Relaxed structures from a DFT study of the gas-phase abstraction Ir(EtCp)(chd) + OH → Ir(cyclo[CH2CHCHCHCHCH])(EtCp) + H2O; chd: 1,3-cyclohexadiene

They can include metastable forms and fragments. Learned potentials proposed many of the starting structures.

The reactants' complex (13 C, 18 H, 1 Ir and 1 O atoms, doublet), relaxed in ωB97X-D3(BJ):
33
pbc="F F F"
Ir 0.82 0.546 0.146
C -2.051 -0.559 2.369
H -2.868 -1.252 2.623
H -2.146 0.32 3.026
H -2.19 -0.219 1.331
C -0.693 -1.236 2.532
H -0.654 -2.155 1.925
H -0.556 -1.56 3.579
C 0.476 -0.367 2.154
C 1.713 -0.83 1.581
H 1.947 -1.868 1.345
C 2.602 0.29 1.445
H 3.623 0.262 1.065
C 1.894 1.449 1.891
H 2.281 2.468 1.903
C 0.6 1.041 2.358
H -0.165 1.699 2.768
C 1 -0.682 -1.595
H 1.793 -1.41 -1.391
C 1.063 -0.039 -2.929
H 2.035 -0.006 -3.43
C -0.018 0.49 -3.514
H 0.077 0.959 -4.5
C -1.361 0.552 -2.835
H -2.171 0.462 -3.579
H -1.45 1.551 -2.382
C -1.539 -0.522 -1.752
H -2.348 -0.231 -1.062
H -1.871 -1.464 -2.23
C -0.279 -0.875 -0.984
H -0.398 -1.765 -0.355
O 0.394 2.072 -1.011
H 0.438 2.881 -0.491
